Relaxed structures from a DFT study of CH3N(CH3)CH(O)CHN(CH3)CH3 adsorbed on Co(0001)

They can include metastable forms and reference structures, such as a clean host or a free molecule. Learned potentials proposed many of the starting structures, and made any amorphous part.

A slab (C6Co64H14N2O, net moment 103.6 μB), relaxed in rev-vdW-DF2 with the first 32 atoms held:
87
Lattice="9.913 0 0 -4.9565 8.5849 0 0 0 22.5" pbc="T T F"
Co 0 1.431 6
Co 2.478 1.431 6
Co 4.957 1.431 6
Co 7.435 1.431 6
Co -1.239 3.577 6
Co 1.239 3.577 6
Co 3.717 3.577 6
Co 6.196 3.577 6
Co -2.478 5.723 6
Co 0 5.723 6
Co 2.478 5.723 6
Co 4.957 5.723 6
Co -3.717 7.87 6
Co -1.239 7.87 6
Co 1.239 7.87 6
Co 3.717 7.87 6
Co 1.239 0.715 8.001
Co 3.717 0.715 8.001
Co 6.196 0.715 8.001
Co 8.674 0.715 8.001
Co 0 2.862 8.001
Co 2.478 2.862 8.001
Co 4.957 2.862 8.001
Co 7.435 2.862 8.001
Co -1.239 5.008 8.001
Co 1.239 5.008 8.001
Co 3.717 5.008 8.001
Co 6.196 5.008 8.001
Co -2.478 7.154 8.001
Co 0 7.154 8.001
Co 2.478 7.154 8.001
Co 4.957 7.154 8.001
Co 0.007 1.436 10.02
Co 7.431 1.425 10.035
Co 2.492 1.452 10.034
Co -1.225 3.582 10.025
Co 6.187 3.563 10.032
Co -2.474 5.711 10.033
Co 2.479 5.718 10.021
Co 4.965 5.717 10.025
Co -3.712 7.869 10.021
Co -1.232 7.859 10.031
Co 3.724 7.867 10.022
Co 4.977 1.429 10.081
Co 1.264 3.565 10.058
Co 3.721 3.551 10.068
Co 0.006 5.734 10.05
Co 1.235 7.881 10.069
Co 1.222 0.705 11.939
Co 3.692 0.657 11.942
Co 8.712 0.711 11.944
Co 7.45 2.887 11.943
Co 3.729 5.029 11.944
Co 2.505 7.134 11.95
Co -0.001 2.865 11.967
Co -1.239 5.001 11.982
Co 1.229 5.024 11.962
Co 6.185 4.987 11.969
Co -2.524 7.107 11.953
Co 4.955 7.149 11.971
Co 6.3 0.72 12.087
Co 4.936 2.844 12.079
Co 2.485 2.864 12.118
Co -0.014 7.17 12.057
O -0.858 8.573 13.711
C 4.397 2.408 13.982
N 2.948 2.766 14.162
N 6.243 0.76 14.258
H 3.482 4.821 14.296
C 4.766 0.985 14.427
H 6.969 2.767 14.391
H 2.161 0.815 14.516
H 0.97 7.262 14.538
H 4.98 3.136 14.57
H 2.675 7.8 14.645
H 8.123 1.495 14.84
C 2.841 4.088 14.816
H 1.799 4.438 14.767
C 2.111 1.822 14.944
C 7.069 1.801 14.907
H 1.075 2.185 14.908
C 1.636 8.055 14.902
H 4.542 0.845 15.516
H 3.165 4.014 15.873
H 2.448 1.79 15.999
H 6.791 1.912 15.974
H 1.537 8.14 16.003

A slab (C6Co64H14N2O, net moment 103.8 μB), relaxed in rev-vdW-DF2 with the first 32 atoms held:
87
Lattice="9.913 0 0 -4.9565 8.5849 0 0 0 22.5" pbc="T T F"
Co 0 1.431 6
Co 2.478 1.431 6
Co 4.957 1.431 6
Co 7.435 1.431 6
Co -1.239 3.577 6
Co 1.239 3.577 6
Co 3.717 3.577 6
Co 6.196 3.577 6
Co -2.478 5.723 6
Co 0 5.723 6
Co 2.478 5.723 6
Co 4.957 5.723 6
Co -3.717 7.87 6
Co -1.239 7.87 6
Co 1.239 7.87 6
Co 3.717 7.87 6
Co 1.239 0.715 8.001
Co 3.717 0.715 8.001
Co 6.196 0.715 8.001
Co 8.674 0.715 8.001
Co 0 2.862 8.001
Co 2.478 2.862 8.001
Co 4.957 2.862 8.001
Co 7.435 2.862 8.001
Co -1.239 5.008 8.001
Co 1.239 5.008 8.001
Co 3.717 5.008 8.001
Co 6.196 5.008 8.001
Co -2.478 7.154 8.001
Co 0 7.154 8.001
Co 2.478 7.154 8.001
Co 4.957 7.154 8.001
Co 0.007 1.429 10.026
Co 2.479 1.433 10.029
Co 4.961 1.438 10.037
Co 7.438 1.425 10.022
Co -1.234 3.579 10.021
Co -2.485 5.714 10.043
Co 0.015 5.712 10.048
Co 2.476 5.702 10.05
Co 4.965 5.72 10.045
Co -3.717 7.865 10.045
Co -1.24 7.861 10.024
Co 1.235 7.863 10.015
Co 3.726 7.863 10.028
Co 1.249 3.592 10.053
Co 3.743 3.566 10.072
Co 6.186 3.577 10.067
Co 3.708 0.693 11.949
Co -0.01 2.849 11.948
Co 7.473 2.847 11.947
Co 2.469 7.195 11.932
Co 1.237 0.718 11.97
Co 6.214 0.692 11.95
Co 8.682 0.723 11.97
Co 2.483 2.86 11.983
Co -1.256 5.008 11.96
Co 3.689 4.987 12.019
Co 6.19 5.002 12.046
Co -2.469 7.162 11.976
Co -0.014 7.166 11.961
Co 4.943 7.181 11.991
Co 5.027 2.775 12.094
Co 1.214 5.043 12.1
O 4.909 5.32 13.645
C 2.848 4.083 13.716
H 2.531 3.019 13.88
N 1.69 4.902 14.155
N 5.02 3.043 14.287
H 2.807 6.708 14.261
C 4.226 4.309 14.367
H 0.461 3.211 14.498
H 6.825 4.161 14.45
H 3.485 1.568 14.567
H 6.986 2.401 14.711
C 2.026 6.173 14.825
C 6.352 3.28 14.898
H 1.122 6.797 14.863
C 4.404 1.93 15.044
C 0.733 4.155 14.995
H 5.115 1.093 15.052
H -0.178 4.758 15.116
H 4.164 4.614 15.439
H 2.39 5.993 15.854
H 6.244 3.435 15.991
H 1.174 3.939 15.989
H 4.195 2.236 16.089

A slab (C6Co64H14N2O, net moment 103.7 μB), relaxed in rev-vdW-DF2 with the first 32 atoms held:
87
Lattice="9.913 0 0 -4.9565 8.5849 0 0 0 22.5" pbc="T T F"
Co 0 1.431 6
Co 2.478 1.431 6
Co 4.957 1.431 6
Co 7.435 1.431 6
Co -1.239 3.577 6
Co 1.239 3.577 6
Co 3.717 3.577 6
Co 6.196 3.577 6
Co -2.478 5.723 6
Co 0 5.723 6
Co 2.478 5.723 6
Co 4.957 5.723 6
Co -3.717 7.87 6
Co -1.239 7.87 6
Co 1.239 7.87 6
Co 3.717 7.87 6
Co 1.239 0.715 8.001
Co 3.717 0.715 8.001
Co 6.196 0.715 8.001
Co 8.674 0.715 8.001
Co 0 2.862 8.001
Co 2.478 2.862 8.001
Co 4.957 2.862 8.001
Co 7.435 2.862 8.001
Co -1.239 5.008 8.001
Co 1.239 5.008 8.001
Co 3.717 5.008 8.001
Co 6.196 5.008 8.001
Co -2.478 7.154 8.001
Co 0 7.154 8.001
Co 2.478 7.154 8.001
Co 4.957 7.154 8.001
Co 0.006 1.429 10.02
Co 2.488 1.423 10.015
Co 4.966 1.417 10.029
Co 7.434 1.427 10.024
Co -1.236 3.57 10.031
Co 1.243 3.596 10.049
Co 3.728 3.57 10.006
Co -2.484 5.709 10.047
Co 0.022 5.709 10.05
Co -3.721 7.86 10.039
Co -1.233 7.862 10.019
Co 1.26 7.854 10.036
Co 6.199 3.587 10.052
Co 2.473 5.718 10.07
Co 4.966 5.745 10.069
Co 3.722 7.847 10.069
Co 1.256 0.746 11.945
Co 8.663 0.747 11.949
Co 2.484 2.833 11.936
Co 3.741 4.942 11.938
Co -2.45 7.156 11.949
Co -0.008 7.164 11.942
Co 3.718 0.7 11.971
Co 6.213 0.693 11.971
Co 4.97 2.792 11.953
Co -0.001 2.863 11.967
Co 7.439 2.858 11.975
Co -1.256 4.993 11.96
Co 1.239 5.005 12.125
Co 6.178 5 12.071
Co 2.492 7.128 12.076
Co 4.998 7.256 12.087
O 4.564 4.973 13.69
C 2.613 6.44 13.979
N 1.577 5.368 14.164
H 0.069 6.862 14.307
N 4.961 7.212 14.261
H 8.543 0.259 14.404
C 4.032 6.045 14.418
H 2.865 3.701 14.501
H -3.297 5.903 14.522
H 2.282 7.309 14.571
H -2.923 7.648 14.656
H -0.441 5.215 14.788
C 0.384 5.941 14.828
H 0.308 0.619 14.854
H 1.14 3.459 14.915
C 1.977 4.169 14.942
C -3.658 6.867 14.9
C 4.474 8.444 14.917
H 4.043 5.766 15.503
H 0.621 6.187 15.882
H 2.189 4.443 15.994
H -3.782 6.807 16
H 4.24 8.253 15.983

A slab (C6Co64H14N2O, net moment 103.7 μB), relaxed in rev-vdW-DF2 with the first 32 atoms held:
87
Lattice="9.913 0 0 -4.9565 8.5849 0 0 0 22.5" pbc="T T F"
Co 0 1.431 6
Co 2.478 1.431 6
Co 4.957 1.431 6
Co 7.435 1.431 6
Co -1.239 3.577 6
Co 1.239 3.577 6
Co 3.717 3.577 6
Co 6.196 3.577 6
Co -2.478 5.723 6
Co 0 5.723 6
Co 2.478 5.723 6
Co 4.957 5.723 6
Co -3.717 7.87 6
Co -1.239 7.87 6
Co 1.239 7.87 6
Co 3.717 7.87 6
Co 1.239 0.715 8.001
Co 3.717 0.715 8.001
Co 6.196 0.715 8.001
Co 8.674 0.715 8.001
Co 0 2.862 8.001
Co 2.478 2.862 8.001
Co 4.957 2.862 8.001
Co 7.435 2.862 8.001
Co -1.239 5.008 8.001
Co 1.239 5.008 8.001
Co 3.717 5.008 8.001
Co 6.196 5.008 8.001
Co -2.478 7.154 8.001
Co 0 7.154 8.001
Co 2.478 7.154 8.001
Co 4.957 7.154 8.001
Co 0.014 1.435 10.02
Co 4.959 1.429 10.034
Co 7.44 1.423 10.017
Co -1.231 3.575 10.044
Co 6.192 3.58 10.026
Co -2.459 5.715 10.05
Co 2.493 5.723 9.997
Co 4.976 5.724 10.023
Co -3.703 7.868 10.023
Co 1.223 7.851 10.047
Co 3.735 7.877 10.018
Co 2.485 1.452 10.065
Co 1.248 3.577 10.078
Co 3.698 3.562 10.055
Co -0.007 5.729 10.069
Co -1.218 7.864 10.061
Co 8.676 0.717 11.948
Co 7.366 2.832 11.949
Co 3.76 5.019 11.936
Co 2.538 7.175 11.929
Co 1.244 0.696 11.954
Co 3.715 0.725 11.98
Co 6.192 0.715 11.953
Co -0.043 2.844 11.999
Co 4.938 2.857 11.973
Co -1.239 4.94 12.044
Co 6.197 5.001 11.976
Co 1.319 5.13 11.959
Co -2.478 7.144 11.967
Co 4.979 7.156 11.972
Co -0.008 7.159 12.138
Co 2.436 2.896 12.159
O -0.377 3.793 13.684
C 1.219 5.6 13.912
N 0.299 6.756 14.174
N 1.872 3.218 14.297
H 1.951 8.085 14.332
C 0.745 4.237 14.399
H 2.184 5.862 14.363
H 0.458 1.639 14.462
H 3.576 4.489 14.543
H -1.497 5.649 14.521
H 2.154 1.185 14.791
H 5.349 0.157 14.894
C 1.394 1.965 14.933
H -1.549 7.38 14.947
C 1.024 7.842 14.873
C 3.072 3.654 15.047
C -0.926 6.475 14.96
H 3.782 2.817 15.074
H 0.468 4.26 15.484
H 1.271 7.53 15.907
H 1.222 2.126 16.016
H -0.665 6.228 16.007
H 2.805 3.94 16.085

A slab (C6Co64H14N2O, net moment 103.7 μB), relaxed in rev-vdW-DF2 with the first 32 atoms held:
87
Lattice="9.913 0 0 -4.9565 8.5849 0 0 0 22.5" pbc="T T F"
Co 0 1.431 6
Co 2.478 1.431 6
Co 4.957 1.431 6
Co 7.435 1.431 6
Co -1.239 3.577 6
Co 1.239 3.577 6
Co 3.717 3.577 6
Co 6.196 3.577 6
Co -2.478 5.723 6
Co 0 5.723 6
Co 2.478 5.723 6
Co 4.957 5.723 6
Co -3.717 7.87 6
Co -1.239 7.87 6
Co 1.239 7.87 6
Co 3.717 7.87 6
Co 1.239 0.715 8.001
Co 3.717 0.715 8.001
Co 6.196 0.715 8.001
Co 8.674 0.715 8.001
Co 0 2.862 8.001
Co 2.478 2.862 8.001
Co 4.957 2.862 8.001
Co 7.435 2.862 8.001
Co -1.239 5.008 8.001
Co 1.239 5.008 8.001
Co 3.717 5.008 8.001
Co 6.196 5.008 8.001
Co -2.478 7.154 8.001
Co 0 7.154 8.001
Co 2.478 7.154 8.001
Co 4.957 7.154 8.001
Co 0.019 1.423 10.047
Co 7.45 1.433 10.029
Co 4.962 1.451 10.045
Co -1.247 3.576 10.021
Co 1.249 3.567 10.024
Co 0.006 5.706 10.019
Co 2.485 5.721 10.021
Co 4.968 5.724 10.027
Co -1.253 7.843 10.024
Co 1.249 7.87 10.013
Co 3.729 7.87 10.031
Co 2.498 1.425 10.056
Co 3.731 3.562 10.066
Co 6.178 3.566 10.062
Co -2.484 5.737 10.056
Co -3.691 7.88 10.083
Co 6.242 0.703 11.941
Co 1.247 5.011 11.948
Co 0.052 7.12 11.927
Co 3.797 0.584 11.96
Co 8.681 0.709 11.975
Co -0.059 2.891 11.952
Co 2.443 2.897 12
Co 7.42 2.86 11.976
Co -1.242 4.998 11.953
Co 3.719 5.033 11.951
Co 6.18 5.002 11.976
Co 2.495 7.153 11.972
Co 4.958 7.164 11.967
Co 1.239 0.769 12.05
Co 4.914 2.825 12.146
Co -2.478 7.143 12.138
O 2.097 1.941 13.669
C 3.692 0.142 13.914
N -2.176 7.565 14.178
N 4.34 2.521 14.295
H -0.519 6.241 14.33
C 3.216 1.502 14.397
H -0.294 8.468 14.356
H 0.982 0.083 14.527
H 6.05 1.258 14.544
H 2.923 4.099 14.455
H 4.619 4.558 14.774
C 3.862 3.777 14.925
H -2.072 5.584 14.908
C -1.444 6.485 14.877
H 5.887 6.936 14.945
C 5.539 2.09 15.048
C -3.403 7.841 14.963
H 6.245 2.931 15.079
H 2.928 1.484 15.479
H -1.19 6.804 15.907
H 3.694 3.623 16.009
H -3.143 8.083 16.012
H 5.272 1.801 16.085
